Relaxed point defects in SnGe3 (P-4m2)

Each is one defect in a periodic cell, named by the atoms that it adds and removes. Nearby atoms may have rearranged, and its site needn't be the most stable one. Unless it was free, the lattice is the bulk crystal's, which may come from another functional.

V in place of one Sn atom (Ge36Sn11V, net moment 1.6 μB), relaxed in PBEsol:
48
Lattice="-4.1664 -8.3328 -5.9189 8.3328 -4.1664 -5.9189 -8.3328 8.3328 23.6758" pbc="T T T"
Ge 2.098 -10.411 -8.869
Ge 2.024 -8.333 -7.48
Sn -0.127 -8.331 -5.944
Sn 4.133 -8.321 -5.906
V 8.327 -4.165 -5.917
Ge -0.018 -6.257 -4.335
Ge 4.173 -6.234 -4.315
Ge 2.071 -6.243 -2.966
Ge -2.094 -6.237 -2.945
Ge -2.103 -4.151 -1.573
Ge 2.046 -4.152 -1.595
Sn -0.02 -4.059 0.026
Sn 4.135 -4.149 -0.008
Ge -4.165 -6.249 1.598
Ge 0.006 -6.207 1.571
Ge 4.145 -2.068 1.59
Ge 0.003 -1.89 1.577
Ge -2.068 -6.245 2.962
Ge -2.068 -2.086 2.971
Ge 2.072 -2.088 2.977
Ge -6.25 -4.164 4.331
Ge -2.105 0.003 4.345
Ge 2.095 0.005 4.342
Ge -2.072 -4.167 4.35
Sn -4.167 -4.168 5.921
Sn -0.004 0.005 5.915
Ge -4.168 -2.067 7.491
Ge 0.01 -2.083 7.502
Ge -6.247 -2.09 8.872
Ge -2.08 -2.101 8.862
Ge -2.094 2.082 8.875
Ge -2.075 -0.016 10.239
Ge -6.221 -0.013 10.257
Sn -8.307 -0.012 11.841
Sn -4.143 -0.106 11.86
Sn -4.162 4.168 11.85
Ge -4.163 -2.27 13.414
Ge -8.315 -2.1 13.426
Ge -4.161 2.04 13.407
Ge 0 2.059 13.405
Ge -6.238 2.073 14.797
Ge -2.082 2.084 14.787
Ge -10.624 -0.006 16.177
Ge -6.181 4.162 16.173
Ge -1.884 4.162 16.17
Sn -8.3 4.149 17.73
Sn -4.043 4.16 17.732
Ge -6.246 6.257 20.695

V in place of one Ge atom (Ge35Sn12V, net moment 1.7 μB), relaxed in PBEsol:
48
Lattice="-4.1664 -8.3328 -5.9189 8.3328 -4.1664 -5.9189 -8.3328 8.3328 23.6758" pbc="T T T"
Ge 2.021 -10.416 -8.892
Ge 2.078 -8.339 -7.5
Sn 0.015 -8.301 -5.887
Ge 4.214 -6.252 -4.341
Ge 0.024 -6.247 -4.238
V -2.085 -6.251 -2.971
Ge 2.148 -6.251 -2.971
Ge -2.085 -4.159 -1.678
Ge 2.085 -4.175 -1.577
Sn -4.134 -4.163 -0.028
Sn -0.033 -4.157 -0.027
Ge -4.162 -6.253 1.566
Ge -0.005 -6.252 1.555
Ge 0.031 -2.083 1.574
Ge 4.178 -2.083 1.593
Ge -2.08 -6.252 2.943
Ge -2.046 -2.079 2.951
Ge 2.096 -2.13 2.97
Ge 2.083 -0.01 4.243
Ge -6.244 -4.164 4.334
Ge -2.082 -4.167 4.322
Ge -2.081 0.003 4.332
Sn -4.162 -4.17 5.918
Sn -0.007 -4.168 5.917
Sn -4.159 0.001 5.923
Sn 0.032 -0.011 5.893
Sn 4.136 -0.013 5.887
Ge -4.162 -2.085 7.511
Ge -0.01 -2.081 7.509
Ge -6.26 -2.083 8.862
Ge -2.084 -2.083 8.896
Ge -2.067 2.076 8.883
Ge -6.252 -0.029 10.253
Ge -2.078 -0.003 10.277
Sn -4.177 -4.128 11.862
Sn -4.176 -0.031 11.856
Ge -8.393 -2.08 13.433
Ge -4.171 2.085 13.416
Ge -0.022 2.084 13.432
Ge -4.19 -2.078 13.511
Ge -6.253 2.08 14.795
Ge -2.102 2.132 14.81
Ge -10.415 0.006 16.204
Ge -6.257 4.17 16.168
Ge -2.087 4.197 16.175
Sn -8.322 4.137 17.786
Sn -4.174 4.173 17.756
Ge -6.285 6.255 20.741
